Relaxed structures from a DFT study of gaseous MoCl2(CO)3; name: tricarbonyldichloromolybdenum

They can include metastable forms and fragments. An ion may have rearranged or come apart. Learned potentials proposed many of the starting structures.

The neutral form of MoCl2(CO)3 (3 C, 2 Cl, 1 Mo and 3 O atoms, singlet), relaxed in ωB97X-D3(BJ):
9
pbc="F F F"
Mo 0.674 0.282 0.355
Cl 1.015 2.574 0.122
Cl 2.157 -1.021 1.513
C -0.308 -1.458 0.09
O -0.896 -2.414 -0.084
C 0.402 0.219 -1.609
O 0.307 0.162 -2.739
C -1.16 0.711 0.971
O -2.192 0.946 1.382

The cation of MoCl2(CO)3 (3 C, 2 Cl, 1 Mo and 3 O atoms, charge +1, doublet), relaxed in ωB97X-D3(BJ):
9
pbc="F F F"
Mo 0.211 0.244 0.069
Cl -0.408 2.204 -0.755
Cl 1.939 -0.438 1.275
C -1.133 -1.302 -0.382
O -1.851 -2.128 -0.619
C 1.374 -0.092 -1.709
O 1.996 -0.248 -2.625
C -0.808 0.741 1.896
O -1.321 1.018 2.851

The anion of MoCl2(CO)3 (3 C, 2 Cl, 1 Mo and 3 O atoms, charge -1, doublet), relaxed in ωB97X-D3(BJ):
9
pbc="F F F"
Mo 0.548 0.248 0.375
Cl 1.399 2.491 0.725
Cl 2.566 -0.846 1.112
C -0.286 -1.546 0.241
O -0.814 -2.56 0.107
C 0.241 0.182 -1.51
O 0.08 0.111 -2.655
C -1.32 0.82 0.692
O -2.414 1.1 0.913
